Relaxed point defects in CsAlSb4 (Pnma)

Each is one defect in a periodic cell, named by the atoms that it adds and removes. Nearby atoms may have rearranged, and its site needn't be the most stable one. Unless it was free, the lattice is the bulk crystal's, which may come from another functional.

Sb in place of one Al atom (Al11Cs12Sb49, charge -1, atomic moments summing to 0.3 μB), loosely relaxed in r2SCAN:
72
Lattice="10.97 0 0 0 12.8173 0 0 0 18.8221" pbc="T T T"
Sb 10.027 1.104 0.457
Sb 10.656 5.295 0.917
Sb 10.714 9.618 0.918
Cs 7.279 3.291 1.302
Cs 7.453 7.467 1.329
Cs 7.4 11.621 1.314
Sb 3.475 7.384 2.132
Sb 3.532 3.212 2.21
Sb 3.635 11.571 2.207
Sb 1.752 0.933 2.292
Al 1.843 5.283 2.572
Al 1.916 9.521 2.558
Sb 6.509 1.048 4.383
Sb 6.491 5.354 4.438
Sb 6.497 9.534 4.436
Sb 9.816 3.244 4.638
Sb 9.895 11.711 4.643
Sb 9.96 7.486 4.704
Sb 4.478 7.478 4.82
Sb 4.58 3.222 4.876
Sb 4.616 11.722 4.868
Sb 0.868 1.048 4.973
Sb 0.868 5.271 5.056
Sb 0.941 9.61 5.051
Al 7.367 1.045 6.931
Al 7.378 5.33 6.969
Al 7.393 9.548 6.961
Sb 8.962 11.724 7.337
Sb 8.95 3.176 7.359
Sb 9.002 7.436 7.392
Cs 1.965 3.171 8.109
Cs 1.95 7.455 8.088
Cs 1.966 11.735 8.104
Sb 5.177 1.05 8.543
Sb 5.159 5.347 8.53
Sb 5.183 9.609 8.525
Sb 5.821 3.201 10.355
Sb 5.79 7.47 10.36
Sb 5.82 11.743 10.38
Cs 9.051 1.055 10.672
Cs 9.043 5.349 10.703
Cs 9.039 9.597 10.69
Sb 2.03 1.063 11.488
Sb 2.02 5.328 11.466
Sb 2.012 9.607 11.468
Al 3.613 3.201 11.927
Al 3.581 7.473 11.919
Al 3.6 11.74 11.932
Sb 10.005 3.215 13.724
Sb 9.991 11.745 13.747
Sb 10.023 7.481 13.788
Sb 6.435 1.048 14.007
Sb 0.925 1.056 14.13
Sb 0.959 5.309 14.119
Sb 6.409 5.335 14.073
Sb 0.949 9.611 14.124
Sb 6.395 9.585 14.067
Sb 4.534 3.188 14.452
Sb 4.486 7.471 14.459
Sb 4.528 11.769 14.455
Al 9.091 3.239 16.257
Al 9.09 7.485 16.316
Al 9.074 11.727 16.272
Sb 7.499 5.356 16.723
Sb 7.482 9.604 16.712
Sb 7.593 1.08 16.791
Cs 3.599 1.049 17.545
Cs 3.527 5.329 17.534
Cs 3.529 9.591 17.542
Sb 0.313 3.205 17.852
Sb 0.309 7.47 17.931
Sb 0.283 11.746 17.874

One Cs vacancy (Al24Cs23Sb96, charge -1), relaxed in r2SCAN:
143
Lattice="10.97 -12.8173 0 10.97 12.8173 0 0 0 18.8221" pbc="T T T"
Sb 10.629 -11.75 0.91
Sb 10.628 -7.476 0.909
Sb 10.622 -3.18 0.901
Sb 10.61 1.115 0.889
Sb 10.608 5.294 0.89
Sb 10.621 9.589 0.901
Cs 7.389 -5.292 1.28
Cs 18.36 -1.113 1.278
Cs 7.367 -0.858 1.267
Cs 18.365 3.204 1.282
Cs 7.367 7.267 1.265
Sb 14.398 -5.342 2.102
Sb 3.426 -1.063 2.104
Sb 14.396 -1.066 2.09
Sb 3.449 3.207 2.102
Sb 14.41 3.207 2.095
Sb 14.396 7.477 2.09
Al 12.823 -7.49 2.51
Al 12.813 -3.206 2.507
Al 1.853 1.086 2.511
Al 12.805 1.076 2.488
Al 12.804 5.335 2.488
Al 12.812 9.616 2.507
Sb 6.405 1.119 4.349
Sb 6.408 5.298 4.348
Sb 6.404 -7.469 4.371
Sb 6.405 -3.173 4.357
Sb 17.379 -3.226 4.355
Sb 17.372 1.067 4.372
Sb 9.99 -9.613 4.662
Sb 9.982 -5.338 4.662
Sb 9.987 -1.057 4.661
Sb 15.48 -1.085 4.737
Sb 20.955 -1.069 4.663
Sb 9.983 3.204 4.656
Sb 15.472 3.205 4.75
Sb 9.985 7.465 4.664
Sb 15.48 7.493 4.736
Sb 15.488 -5.367 4.753
Sb 4.515 -1.039 4.755
Sb 4.484 3.206 4.763
Sb 11.884 -7.469 5.034
Sb 11.879 -3.195 5.033
Sb 0.917 1.069 5.036
Sb 11.895 1.076 5.027
Sb 11.894 5.34 5.027
Sb 11.88 9.61 5.034
Al 7.34 -7.473 6.897
Al 7.335 -3.195 6.886
Al 18.306 -3.21 6.885
Al 7.331 1.082 6.881
Al 18.309 1.068 6.896
Al 7.332 5.329 6.88
Sb 8.921 -9.611 7.315
Sb 8.917 -5.332 7.317
Sb 8.915 -1.058 7.313
Sb 19.887 -1.072 7.316
Sb 8.931 3.205 7.324
Sb 8.914 7.469 7.315
Cs 12.888 -9.612 8.114
Cs 12.887 -5.335 8.111
Cs 1.916 -1.071 8.112
Cs 12.877 -1.066 8.109
Cs 12.874 3.205 8.112
Cs 12.877 7.476 8.109
Sb 5.149 -3.203 8.497
Sb 16.12 -3.205 8.496
Sb 5.148 1.068 8.498
Sb 16.12 1.069 8.5
Sb 5.149 5.342 8.496
Sb 16.119 5.34 8.499
Sb 5.813 -5.339 10.313
Sb 16.782 -5.34 10.315
Sb 5.812 -1.068 10.316
Sb 16.784 -1.069 10.313
Sb 5.809 3.206 10.315
Sb 16.784 3.205 10.315
Cs 9.048 -7.476 10.688
Cs 9.047 -3.197 10.686
Cs 9.04 1.071 10.688
Cs 20.018 1.066 10.688
Cs 9.042 5.336 10.688
Cs 9.046 9.606 10.686
Sb 13.006 -7.476 11.498
Sb 13.009 -3.205 11.498
Sb 2.036 1.064 11.498
Sb 13.013 1.066 11.494
Sb 13.013 5.339 11.493
Sb 13.01 9.611 11.498
Al 14.594 -5.34 11.919
Al 3.625 -1.071 11.92
Al 14.595 -1.07 11.916
Al 3.62 3.203 11.913
Al 14.594 3.203 11.916
Al 14.595 7.475 11.917
Sb 10.036 -9.616 13.778
Sb 10.041 -5.341 13.784
Sb 10.047 -1.073 13.778
Sb 21.012 -1.074 13.784
Sb 10.031 3.202 13.776
Sb 10.045 7.475 13.776
Sb 6.471 1.064 14.044
Sb 6.471 5.345 14.044
Sb 6.458 -7.476 14.07
Sb 6.461 -3.198 14.071
Sb 17.431 -3.21 14.07
Sb 11.941 1.075 14.147
Sb 17.427 1.068 14.07
Sb 11.94 5.336 14.147
Sb 11.94 -7.477 14.153
Sb 11.948 -3.205 14.156
Sb 0.971 1.07 14.153
Sb 11.947 9.612 14.156
Sb 15.531 -5.352 14.443
Sb 4.561 -1.063 14.445
Sb 15.53 -1.076 14.443
Sb 4.574 3.201 14.425
Sb 15.525 3.202 14.443
Sb 15.53 7.478 14.444
Al 9.112 -9.613 16.309
Al 9.11 -5.329 16.314
Al 20.08 -1.081 16.313
Al 9.106 -1.045 16.303
Al 9.108 3.204 16.316
Al 9.106 7.451 16.304
Sb 7.529 -7.473 16.724
Sb 7.527 -3.19 16.727
Sb 18.498 -3.221 16.726
Sb 7.512 1.084 16.707
Sb 18.5 1.062 16.723
Sb 7.511 5.322 16.707
Cs 3.567 -3.198 17.548
Cs 14.538 -3.211 17.547
Cs 14.535 1.065 17.545
Cs 14.534 5.345 17.544
Cs 14.61 -7.511 17.591
Cs 3.641 1.104 17.593
Sb 11.297 -9.613 17.915
Sb 11.296 -5.335 17.921
Sb 11.292 -1.045 17.914
Sb 11.32 3.205 17.877
Sb 11.292 7.454 17.914
Sb 11.296 11.745 17.922

Al in place of one Sb atom (Al25Cs24Sb95, charge -2), relaxed in r2SCAN:
144
Lattice="10.97 -12.8173 0 10.97 12.8173 0 0 0 18.8221" pbc="T T T"
Sb 10.647 -11.751 0.929
Sb 10.646 -7.479 0.928
Sb 10.651 -3.202 0.914
Sb 10.644 9.606 0.93
Sb 10.614 1.085 1.013
Sb 10.585 5.283 1.07
Cs 7.413 -5.331 1.307
Cs 7.427 -1.062 1.314
Cs 18.385 -1.082 1.307
Cs 7.389 3.194 1.297
Cs 18.371 3.204 1.312
Cs 7.434 7.459 1.319
Sb 14.423 -5.344 2.113
Sb 3.454 -1.071 2.115
Sb 14.419 -1.067 2.093
Sb 3.45 3.202 2.107
Sb 14.405 3.203 2.119
Sb 14.415 7.467 2.098
Al 12.842 -7.479 2.528
Al 12.84 -3.204 2.526
Al 1.873 1.065 2.528
Al 12.84 9.607 2.532
Al 12.823 1.062 2.594
Al 12.821 5.336 2.61
Sb 6.423 -3.204 4.381
Sb 17.394 -3.211 4.378
Sb 6.475 1.075 4.38
Sb 17.367 1.065 4.391
Sb 6.473 5.329 4.38
Sb 17.362 5.34 4.391
Al 10.038 3.233 4.583
Sb 10.001 -9.615 4.666
Sb 10 -5.339 4.668
Sb 20.974 -1.077 4.673
Sb 10.033 -1.008 4.662
Sb 4.569 3.202 4.748
Sb 10.057 7.412 4.675
Sb 15.505 -5.352 4.766
Sb 4.539 -1.059 4.767
Sb 15.471 -1.079 4.75
Sb 15.458 3.201 4.77
Sb 15.466 7.485 4.756
Sb 11.897 -7.479 5.048
Sb 11.882 -3.193 5.04
Sb 0.927 1.064 5.049
Sb 11.872 1.148 5.068
Sb 11.91 5.271 5.102
Sb 11.898 9.604 5.052
Al 7.35 -7.472 6.905
Al 7.363 -3.185 6.899
Al 18.336 -3.225 6.897
Al 7.413 1.136 6.911
Al 18.324 1.06 6.905
Al 7.41 5.277 6.912
Sb 9.032 3.208 7.233
Sb 8.933 -9.614 7.322
Sb 8.934 -5.337 7.324
Sb 8.941 -1.055 7.314
Sb 19.906 -1.076 7.328
Sb 8.943 7.464 7.317
Cs 12.921 -9.614 8.115
Cs 12.91 -5.32 8.106
Cs 1.942 -1.08 8.116
Cs 12.896 -1.041 8.069
Cs 12.873 3.197 8.114
Cs 12.895 7.454 8.09
Sb 5.172 -3.21 8.51
Sb 16.144 -3.201 8.507
Sb 5.182 1.068 8.482
Sb 16.141 1.068 8.52
Sb 5.179 5.341 8.483
Sb 16.136 5.336 8.52
Sb 16.785 -5.35 10.319
Sb 5.822 -5.341 10.335
Sb 5.817 -1.06 10.319
Sb 16.795 -1.073 10.333
Sb 5.799 3.204 10.313
Sb 16.796 3.202 10.339
Cs 9.055 1.104 10.644
Cs 9.056 5.305 10.648
Cs 9.058 -7.474 10.696
Cs 9.059 -3.183 10.681
Cs 20.029 1.055 10.697
Cs 9.06 9.582 10.693
Sb 13.016 -7.477 11.508
Sb 13.016 -3.204 11.504
Sb 2.045 1.063 11.514
Sb 13.022 1.063 11.514
Sb 13.019 5.334 11.516
Sb 13.016 9.608 11.512
Al 14.602 -5.34 11.926
Al 3.633 -1.074 11.927
Al 14.604 -1.074 11.933
Al 3.63 3.201 11.926
Al 14.604 3.199 11.936
Al 14.6 7.473 11.932
Sb 10.051 -9.616 13.797
Sb 10.048 -5.336 13.789
Sb 10.046 -1.063 13.787
Sb 10.049 3.202 13.812
Sb 10.05 7.458 13.807
Sb 10.047 11.735 13.797
Sb 6.464 -7.483 14.094
Sb 6.465 -3.209 14.088
Sb 17.438 -3.212 14.091
Sb 6.466 1.066 14.09
Sb 17.434 1.065 14.094
Sb 6.465 5.333 14.091
Sb 11.952 -7.475 14.161
Sb 11.952 -3.199 14.164
Sb 0.979 1.056 14.169
Sb 11.954 1.064 14.169
Sb 11.96 5.331 14.175
Sb 11.952 9.598 14.174
Sb 15.531 -5.345 14.459
Sb 4.562 -1.072 14.46
Sb 15.535 -1.073 14.467
Sb 4.556 3.199 14.46
Sb 15.532 3.2 14.471
Sb 15.532 7.47 14.464
Al 9.115 -9.618 16.326
Al 9.115 -5.338 16.32
Al 9.131 -1.068 16.327
Al 20.083 -1.078 16.326
Al 9.121 3.203 16.35
Al 9.136 7.465 16.348
Sb 7.534 -7.479 16.746
Sb 7.533 -3.201 16.742
Sb 18.504 -3.218 16.745
Sb 7.532 1.062 16.745
Sb 18.5 1.063 16.747
Sb 7.527 5.337 16.747
Cs 14.549 -7.481 17.561
Cs 3.551 -3.216 17.558
Cs 14.533 -3.205 17.559
Cs 3.581 1.057 17.562
Cs 14.507 1.078 17.569
Cs 14.513 5.326 17.572
Sb 11.299 -9.617 17.932
Sb 11.298 -5.345 17.926
Sb 11.294 -1.05 17.944
Sb 11.293 11.744 17.934
Sb 11.255 3.211 18.014
Sb 11.282 7.436 17.983
